Relaxed structures: Si0.65625Ge0.28125Sn0.0625/Si on Si(001)

Each layer is strained to the substrate's lattice, and an alloy is one quasirandom cell.

A superlattice of the two layers (Ge11Si82Sn3), relaxed in r2SCAN:
96
Lattice="7.682 0 0 0 7.682 0 0 0 33.2363" pbc="T T T"
Si 3.954 3.838 0.645
Si 7.57 3.838 0.627
Si 3.844 0.008 0.747
Si 7.68 0.008 0.743
Si 1.921 0.003 2.122
Si 5.763 0.015 2.112
Sn 1.912 3.841 2.127
Si 5.77 3.831 2.1
Si 5.784 5.764 3.445
Si 5.779 1.923 3.501
Si 1.903 1.799 3.6
Si 1.906 5.887 3.594
Si 7.665 1.879 4.916
Ge 3.893 5.783 4.906
Si 7.639 5.81 4.874
Ge 3.858 1.907 4.955
Ge 0.009 3.865 6.263
Si 3.834 3.869 6.327
Si 7.621 7.665 6.293
Si 3.895 7.663 6.351
Ge 5.752 3.84 7.744
Si 1.931 3.959 7.672
Ge 1.904 7.574 7.651
Si 5.774 7.679 7.716
Sn 1.903 1.944 9.184
Ge 5.791 1.863 9.164
Si 1.896 5.746 9.166
Ge 5.788 5.812 9.154
Si 0.007 5.78 10.576
Ge 3.832 5.785 10.589
Ge 3.951 1.886 10.71
Si 7.578 1.894 10.694
Si 7.547 3.865 11.925
Si 3.974 3.866 11.988
Si 7.673 7.651 12.036
Si 3.848 7.649 12.103
Sn 1.901 3.836 13.415
Si 5.782 3.873 13.442
Si 5.78 7.645 13.442
Si 1.901 7.673 13.439
Si 5.794 1.914 14.777
Si 5.795 5.764 14.837
Si 1.889 1.801 14.899
Si 1.889 5.869 14.907
Ge 3.87 1.896 16.217
Si 7.654 1.895 16.227
Ge 3.858 5.781 16.24
Si 7.666 5.782 16.253
Si 7.65 0.004 17.625
Si 3.84 3.834 17.614
Si 7.681 3.833 17.578
Si 3.867 0.003 17.66
Si 1.912 0.004 18.966
Si 5.766 0 19.018
Si 1.912 3.834 18.958
Si 5.768 3.837 18.96
Si 1.915 1.921 20.331
Si 5.765 1.932 20.347
Si 5.765 5.748 20.343
Si 1.915 5.759 20.322
Si 0.003 1.925 21.702
Si 3.837 1.925 21.693
Si 0.003 5.756 21.698
Si 3.836 5.756 21.689
Si 3.84 7.681 23.049
Si 0.002 3.842 23.061
Si 3.837 3.842 23.056
Si 0 7.681 23.055
Si 1.921 0 24.414
Si 5.76 0 24.415
Si 1.921 3.842 24.415
Si 5.76 3.842 24.416
Si 1.921 1.924 25.772
Si 5.76 1.922 25.777
Si 1.921 5.759 25.772
Si 5.761 5.761 25.778
Si 0.004 1.925 27.135
Si 3.836 1.926 27.134
Si 0.004 5.758 27.134
Si 3.836 5.758 27.134
Si 0.012 0 28.485
Si 3.828 0 28.482
Si 0.001 3.843 28.504
Si 3.839 3.843 28.504
Si 5.759 0 29.809
Si 1.922 0 29.866
Si 1.921 3.844 29.872
Si 5.761 3.843 29.866
Si 1.923 1.92 31.231
Si 5.76 1.89 31.189
Si 1.922 5.765 31.239
Si 5.76 5.795 31.192
Si 3.861 1.9 32.573
Si 7.663 1.896 32.565
Si 3.864 5.787 32.582
Si 7.659 5.79 32.574
